Relaxed structures: Pnma MoO3(100) on P-4m2 InGaSb2(100) [zincblende (110)]

6 cells of MoO3(100) on 3 of InGaSb2(100), with [001] along [011]; the film is strained by +0.2% and −1.5% in the plane and +1.1% along its normal. The learned potential PET-MAD placed the film on the substrate, for up to three pairs of terminations. DFT then relaxed up to 6 Å on each side of the interface, with the rest of the substrate held and the rest of the film rigid, and the same atoms of each slab alone.

The interface (15 Ga, 15 In, 36 Mo, 108 O and 30 Sb atoms), relaxed in r2SCAN+rVV10:
204
Lattice="4.4447 6.3882 0 -8.8893 6.3882 0 0 0 56" pbc="T T F"
Sb -2.229 4.46 7.033
Sb 2.215 4.46 7.033
Sb -2.229 10.848 7.033
In -4.452 5.939 7.784
In -0.007 5.939 7.784
In -4.452 12.327 7.784
Ga -2.217 3.246 9.416
Ga 2.228 3.246 9.416
Ga -2.217 9.634 9.416
Sb 0.003 1.752 9.475
Sb -4.441 8.14 9.475
Sb 0.003 8.14 9.475
In 0 0 11.693
Sb -2.222 4.681 11.693
Sb 2.222 4.681 11.693
In -4.445 6.388 11.693
In 0 6.388 11.693
Sb -2.222 11.069 11.693
Sb 0 1.708 13.915
Ga -2.222 3.194 13.915
Ga 2.222 3.194 13.915
Sb -4.445 8.096 13.915
Sb 0 8.096 13.915
Ga -2.222 9.582 13.915
In 0 0 16.137
Sb -2.222 4.681 16.137
Sb 2.222 4.681 16.137
In -4.445 6.388 16.137
In 0 6.388 16.137
Sb -2.222 11.069 16.137
Sb 0 1.708 18.36
Ga -2.222 3.194 18.36
Ga 2.222 3.194 18.36
Sb -4.445 8.096 18.36
Sb 0 8.096 18.36
Ga -2.222 9.582 18.36
In 0 0 20.582
Sb -2.222 4.681 20.582
Sb 2.222 4.681 20.582
In -4.445 6.388 20.582
In 0 6.388 20.582
Sb -2.222 11.069 20.582
Sb -0.015 1.692 22.777
Ga -2.182 3.227 22.799
Ga 2.192 3.188 22.803
Sb -4.471 8.076 22.829
Sb 0.035 8.135 22.811
Ga -2.237 9.567 22.798
Sb -2.108 4.816 24.954
In -4.47 6.284 25.005
In 4.326 6.432 25.022
Sb -2.323 11.075 24.99
Sb 2.219 4.585 25.067
In 0.146 6.475 25.072
Ga -6.939 9.142 27.043
Sb 0.264 8.521 27.073
Ga -2.237 9.473 27.135
Ga -1.758 3.428 27.188
Sb -4.5 8.012 27.209
Sb -0.19 1.331 27.447
O -1.54 4.588 28.695
O -4.707 6.766 28.791
O 0.485 7.622 28.835
O -2.263 10.273 28.798
O 1.767 3.056 28.941
O 3.475 5.511 29.008
O 0.338 0.965 30.482
O -2.741 3.003 30.509
Mo -1.53 4.697 30.501
O -3.446 8.421 30.497
Mo 3.745 5.893 30.638
Mo -4.47 6.891 30.611
Mo 0.676 7.882 30.63
Mo -2.235 10.122 30.59
Mo 1.564 2.786 30.669
O -5.638 5.218 30.746
O -0.452 6.148 30.665
O -3.051 5.714 30.983
O -0.138 3.507 31.087
O 2.505 4.195 31.103
O -0.881 8.887 31.059
O 2.155 6.816 31.166
O -6.034 7.88 31.157
O -3.789 11.059 31.181
O -1.63 4.613 32.802
O -4.518 6.775 32.825
O 0.602 7.825 32.809
O -2.345 9.915 32.846
O 1.317 2.455 32.914
O 3.619 5.747 32.959
O -1.318 1.961 33.293
O -4.231 4.067 33.262
O 0.943 5.136 33.273
O -7.125 6.159 33.277
O -1.984 7.236 33.271
O -4.966 9.388 33.283
Mo -0.279 3.377 33.492
Mo -3.208 5.503 33.489
Mo 1.967 6.567 33.492
Mo -6.167 7.634 33.491
Mo -1.002 8.699 33.492
Mo -3.95 10.828 33.494
O -0.172 3.49 35.153
O -3.135 5.619 35.153
O 2.05 6.684 35.153
O -6.098 7.748 35.153
O -0.913 8.813 35.153
O -3.876 10.943 35.153
O 0.197 0.831 35.781
O -2.766 2.96 35.781
O 2.42 4.025 35.781
O -5.729 5.09 35.781
O -0.543 6.154 35.781
O -3.507 8.284 35.781
Mo 0.114 0.695 37.447
Mo -2.849 2.825 37.447
Mo 2.336 3.889 37.447
Mo -5.813 4.954 37.447
Mo -0.627 6.019 37.447
Mo -3.59 8.148 37.447
O 1.369 2.452 37.675
O -1.594 4.581 37.675
O 3.592 5.646 37.675
O -4.557 6.711 37.675
O 0.629 7.775 37.675
O -2.334 9.905 37.675
O -1.185 2.003 37.999
O -4.148 4.133 37.999
O 1.038 5.198 37.999
O -7.111 6.262 37.999
O -1.925 7.327 37.999
O -4.888 9.456 37.999
O 0.28 0.92 39.825
O -2.683 3.049 39.825
O 2.502 4.114 39.825
O -5.647 5.179 39.825
O -0.461 6.243 39.825
O -3.424 8.373 39.825
O -0.049 3.662 40.153
O -3.012 5.791 40.153
O 2.174 6.856 40.153
O -5.975 7.921 40.153
O -0.789 8.986 40.153
O -3.752 11.115 40.153
Mo -1.022 2.229 40.377
Mo -3.985 4.358 40.377
Mo 1.2 5.423 40.377
Mo -6.948 6.487 40.377
Mo -1.763 7.552 40.377
Mo -4.726 9.681 40.377
O -1.108 2.098 42.044
O -4.072 4.228 42.044
O 1.114 5.292 42.044
O -7.035 6.357 42.044
O -1.849 7.422 42.044
O -4.812 9.551 42.044
O 1.484 2.634 42.663
O -1.479 4.763 42.663
O 3.707 5.828 42.663
O -4.442 6.893 42.663
O 0.743 7.958 42.663
O -2.22 10.087 42.663
Mo 1.572 2.758 44.329
Mo -1.391 4.887 44.329
Mo 3.794 5.952 44.329
Mo -4.354 7.017 44.329
Mo 0.831 8.082 44.329
Mo -2.132 10.211 44.329
O 0.338 0.982 44.564
O -2.625 3.111 44.564
O 2.561 4.176 44.564
O -5.588 5.24 44.564
O -0.403 6.305 44.564
O -3.366 8.435 44.564
O -0.083 3.577 44.876
O -3.046 5.707 44.876
O 2.139 6.771 44.876
O -6.009 7.836 44.876
O -0.824 8.901 44.876
O -3.787 11.03 44.876
O 1.415 2.537 46.715
O -1.548 4.666 46.715
O 3.638 5.731 46.715
O -4.511 6.796 46.715
O 0.674 7.861 46.715
O -2.289 9.99 46.715
O -1.229 1.932 47.054
O -4.193 4.061 47.054
O 0.993 5.126 47.054
O -7.156 6.191 47.054
O -1.97 7.255 47.054
O -4.933 9.385 47.054
Mo -0.244 3.358 47.278
Mo -3.207 5.487 47.278
Mo 1.978 6.552 47.278
Mo -6.17 7.617 47.278
Mo -0.985 8.681 47.278
Mo -3.948 10.811 47.278
O -0.149 3.491 48.935
O -3.112 5.62 48.935
O 2.073 6.685 48.935
O -6.076 7.75 48.935
O -0.89 8.814 48.935
O -3.853 10.944 48.935

The strained slab of Pnma MoO3(100) alone (36 Mo and 108 O atoms), relaxed in r2SCAN+rVV10:
144
Lattice="4.4447 6.3882 0 -8.8893 6.3882 0 0 0 33.6" pbc="T T F"
O 1.457 2.634 6.834
O -1.506 4.764 6.834
O 3.679 5.827 6.835
O -4.47 6.892 6.835
O 0.716 7.956 6.834
O -2.247 10.087 6.834
Mo 1.549 2.764 8.492
Mo -1.414 4.893 8.492
Mo 3.771 5.958 8.492
Mo -4.378 7.022 8.492
Mo 0.808 8.087 8.492
Mo -2.155 10.216 8.492
O 0.318 0.994 8.717
O -2.646 3.123 8.718
O 2.54 4.188 8.718
O -5.609 5.253 8.718
O -0.423 6.317 8.718
O -3.386 8.447 8.718
O -0.108 3.584 9.047
O -3.071 5.714 9.047
O 2.115 6.778 9.047
O -6.034 7.843 9.047
O -0.849 8.908 9.047
O -3.812 11.037 9.047
O 1.385 2.533 10.884
O -1.578 4.663 10.883
O 3.608 5.727 10.883
O -4.541 6.792 10.883
O 0.645 7.857 10.883
O -2.318 9.986 10.884
O -1.261 1.93 11.206
O -4.224 4.06 11.206
O 0.962 5.124 11.206
O -7.187 6.189 11.206
O -2.001 7.253 11.206
O -4.965 9.383 11.206
Mo -0.273 3.351 11.434
Mo -3.236 5.48 11.433
Mo 1.95 6.545 11.433
Mo -6.199 7.609 11.433
Mo -1.013 8.674 11.433
Mo -3.977 10.803 11.433
O -0.18 3.481 13.096
O -3.143 5.611 13.096
O 2.042 6.676 13.096
O -6.106 7.74 13.096
O -0.921 8.805 13.096
O -3.884 10.934 13.096
O 0.189 0.823 13.724
O -2.774 2.952 13.724
O 2.412 4.017 13.724
O -5.737 5.082 13.724
O -0.551 6.146 13.724
O -3.514 8.276 13.724
Mo 0.106 0.687 15.39
Mo -2.857 2.817 15.39
Mo 2.328 3.881 15.39
Mo -5.82 4.946 15.39
Mo -0.635 6.011 15.39
Mo -3.598 8.14 15.39
O 1.362 2.444 15.617
O -1.601 4.573 15.617
O 3.584 5.638 15.617
O -4.565 6.702 15.617
O 0.621 7.767 15.617
O -2.342 9.897 15.617
O -1.192 1.995 15.941
O -4.155 4.125 15.941
O 1.03 5.189 15.941
O -7.119 6.254 15.941
O -1.933 7.319 15.941
O -4.896 9.448 15.941
O 0.272 0.912 17.768
O -2.691 3.041 17.768
O 2.494 4.106 17.768
O -5.654 5.17 17.768
O -0.469 6.235 17.768
O -3.432 8.365 17.768
O -0.056 3.654 18.096
O -3.02 5.783 18.096
O 2.166 6.848 18.096
O -5.983 7.913 18.096
O -0.797 8.977 18.096
O -3.76 11.107 18.096
Mo -1.03 2.22 18.32
Mo -3.993 4.35 18.32
Mo 1.192 5.415 18.32
Mo -6.956 6.479 18.32
Mo -1.771 7.544 18.32
Mo -4.734 9.673 18.32
O -1.116 2.09 19.987
O -4.079 4.219 19.987
O 1.106 5.284 19.987
O -7.042 6.349 19.987
O -1.857 7.413 19.987
O -4.82 9.543 19.987
O 1.476 2.626 20.606
O -1.487 4.755 20.606
O 3.699 5.82 20.606
O -4.45 6.885 20.606
O 0.735 7.949 20.606
O -2.228 10.079 20.606
Mo 1.564 2.75 22.272
Mo -1.399 4.879 22.272
Mo 3.787 5.944 22.272
Mo -4.362 7.009 22.272
Mo 0.823 8.073 22.272
Mo -2.14 10.203 22.272
O 0.33 0.974 22.506
O -2.633 3.103 22.506
O 2.553 4.168 22.506
O -5.596 5.232 22.506
O -0.41 6.297 22.506
O -3.374 8.426 22.506
O -0.091 3.569 22.819
O -3.054 5.699 22.819
O 2.131 6.763 22.819
O -6.017 7.828 22.819
O -0.832 8.893 22.819
O -3.795 11.022 22.819
O 1.407 2.529 24.658
O -1.556 4.658 24.658
O 3.63 5.723 24.658
O -4.519 6.788 24.658
O 0.667 7.852 24.658
O -2.296 9.982 24.658
O -1.237 1.924 24.997
O -4.2 4.053 24.997
O 0.985 5.118 24.997
O -7.164 6.182 24.997
O -1.978 7.247 24.997
O -4.941 9.377 24.997
Mo -0.252 3.349 25.221
Mo -3.215 5.479 25.221
Mo 1.971 6.544 25.221
Mo -6.178 7.608 25.221
Mo -0.992 8.673 25.221
Mo -3.956 10.802 25.221
O -0.157 3.482 26.878
O -3.12 5.612 26.878
O 2.065 6.677 26.878
O -6.083 7.741 26.878
O -0.898 8.806 26.878
O -3.861 10.935 26.878

The interface (15 Ga, 15 In, 36 Mo, 108 O and 30 Sb atoms), relaxed in r2SCAN+rVV10:
204
Lattice="4.4447 6.3882 0 -8.8893 6.3882 0 0 0 56" pbc="T T F"
Sb -0.003 1.559 6.84
Sb -4.447 7.947 6.84
Sb -0.003 7.947 6.84
Ga -2.225 2.757 7.701
Ga -6.67 9.146 7.701
Ga -2.225 9.146 7.701
In 0.003 0.08 9.273
In -4.442 6.468 9.273
In 0.003 6.468 9.273
Sb -2.223 4.736 9.434
Sb 2.222 4.736 9.434
Sb -2.223 11.124 9.434
Sb 0 1.708 11.601
Ga -2.222 3.194 11.601
Ga 2.222 3.194 11.601
Sb -4.445 8.096 11.601
Sb 0 8.096 11.601
Ga -2.222 9.582 11.601
In 0 0 13.823
Sb -2.222 4.681 13.823
Sb 2.222 4.681 13.823
In -4.445 6.388 13.823
In 0 6.388 13.823
Sb -2.222 11.069 13.823
Sb 0 1.708 16.046
Ga -2.222 3.194 16.046
Ga 2.222 3.194 16.046
Sb -4.445 8.096 16.046
Sb 0 8.096 16.046
Ga -2.222 9.582 16.046
In 0 0 18.268
Sb -2.222 4.681 18.268
Sb 2.222 4.681 18.268
In -4.445 6.388 18.268
In 0 6.388 18.268
Sb -2.222 11.069 18.268
Sb 0 1.708 20.49
Ga -2.222 3.194 20.49
Ga 2.222 3.194 20.49
Sb -4.445 8.096 20.49
Sb 0 8.096 20.49
Ga -2.222 9.582 20.49
Sb -2.204 4.732 22.644
In 0.026 0.042 22.746
In -4.476 6.397 22.741
In 0.037 6.415 22.743
Sb -2.245 11.063 22.656
Sb 2.256 4.686 22.763
Ga -2.324 9.6 24.839
Ga -2.168 3.362 24.896
Sb 0.035 8.271 24.859
Sb 0.024 1.779 24.969
Ga -6.592 9.548 24.987
Sb -4.447 7.982 25.055
In -4.45 5.817 26.918
In -0.17 6.407 26.897
Sb 2.354 5.02 27.02
In -8.429 6.308 27.026
Sb -2.051 4.461 27.246
Sb -2.239 10.564 27.241
O 2.457 4.214 28.929
O 0.436 1.03 28.969
O -5.175 5.744 29.146
O -0.21 6.73 29.064
O -3.459 8.265 29.132
O -2.845 2.853 29.22
O -1.54 4.782 30.646
Mo 0.301 0.934 30.697
Mo 2.5 4.13 30.714
O -2.146 10.085 30.67
Mo -2.518 3.271 30.828
Mo -5.381 5.543 30.839
O 3.648 5.825 30.789
Mo -0.275 6.529 30.786
Mo -3.219 8.66 30.757
O 1.501 2.593 30.869
O 0.71 7.921 31.218
O -1.114 2.094 31.303
O 1.021 5.232 31.266
O -7.07 6.269 31.288
O -4.438 6.953 31.278
O -4.8 9.575 31.261
O -4.107 4.235 31.416
O -1.886 7.392 31.374
O 2.554 4.191 33.021
O 0.333 0.989 33.07
O -2.575 3.168 33.13
O -5.63 5.222 33.147
O -0.443 6.253 33.122
O -3.333 8.535 33.141
O -0.036 3.573 33.473
O -3.086 5.764 33.489
O 2.14 6.802 33.457
O -5.996 7.875 33.453
O -0.777 8.893 33.477
O -3.827 11.089 33.471
Mo -1.297 1.827 33.678
Mo -4.272 3.952 33.68
Mo 0.916 5.021 33.677
Mo -7.247 6.096 33.681
Mo -2.065 7.161 33.679
Mo -5.008 9.3 33.675
O -1.209 1.972 35.34
O -4.172 4.101 35.34
O 1.013 5.166 35.34
O -7.135 6.231 35.34
O -1.95 7.295 35.34
O -4.913 9.425 35.34
O 1.382 2.507 35.968
O -1.581 4.637 35.968
O 3.605 5.701 35.968
O -4.544 6.766 35.968
O 0.642 7.831 35.968
O -2.321 9.96 35.968
Mo 1.299 2.372 37.635
Mo -1.664 4.501 37.635
Mo 3.521 5.566 37.635
Mo -4.628 6.63 37.635
Mo 0.558 7.695 37.635
Mo -2.405 9.825 37.635
O 0.332 0.934 37.861
O -2.631 3.063 37.861
O 2.555 4.128 37.861
O -5.594 5.193 37.861
O -0.408 6.258 37.861
O -3.372 8.387 37.861
O 0.001 3.68 38.186
O -2.963 5.809 38.186
O 2.223 6.874 38.186
O -5.926 7.939 38.186
O -0.74 9.003 38.186
O -3.703 11.133 38.186
O 1.465 2.596 40.012
O -1.498 4.726 40.012
O 3.687 5.79 40.012
O -4.462 6.855 40.012
O 0.724 7.92 40.012
O -2.239 10.049 40.012
O -1.086 2.144 40.34
O -4.049 4.274 40.34
O 1.137 5.338 40.34
O -7.012 6.403 40.34
O -1.827 7.468 40.34
O -4.79 9.597 40.34
Mo 0.163 3.905 40.564
Mo -2.8 6.034 40.564
Mo 2.385 7.099 40.564
Mo -5.763 8.164 40.564
Mo -0.578 9.228 40.564
Mo -3.541 11.358 40.564
O 0.077 3.774 42.231
O -2.886 5.904 42.231
O 2.299 6.969 42.231
O -5.849 8.033 42.231
O -0.664 9.098 42.231
O -3.627 11.227 42.231
O 0.447 1.116 42.85
O -2.516 3.246 42.85
O 2.669 4.31 42.85
O -5.479 5.375 42.85
O -0.294 6.44 42.85
O -3.257 8.569 42.85
Mo 0.535 1.24 44.516
Mo -2.428 3.369 44.516
Mo 2.757 4.434 44.516
Mo -5.391 5.499 44.516
Mo -0.206 6.564 44.516
Mo -3.169 8.693 44.516
O 1.523 2.658 44.751
O -1.44 4.787 44.751
O 3.746 5.852 44.751
O -4.403 6.917 44.751
O 0.783 7.982 44.751
O -2.181 10.111 44.751
O -1.121 2.059 45.063
O -4.084 4.189 45.063
O 1.102 5.254 45.063
O -7.047 6.318 45.063
O -1.861 7.383 45.063
O -4.824 9.512 45.063
O 0.378 1.019 46.902
O -2.585 3.148 46.902
O 2.6 4.213 46.902
O -5.548 5.278 46.902
O -0.363 6.343 46.902
O -3.326 8.472 46.902
O -0.044 3.608 47.241
O -3.007 5.737 47.241
O 2.178 6.802 47.241
O -5.971 7.867 47.241
O -0.785 8.932 47.241
O -3.748 11.061 47.241
Mo -1.281 1.84 47.465
Mo -4.244 3.969 47.465
Mo 0.941 5.034 47.465
Mo -7.207 6.099 47.465
Mo -2.022 7.163 47.465
Mo -4.985 9.293 47.465
O -1.187 1.973 49.122
O -4.15 4.102 49.122
O 1.036 5.167 49.122
O -7.113 6.232 49.122
O -1.927 7.296 49.122
O -4.891 9.426 49.122
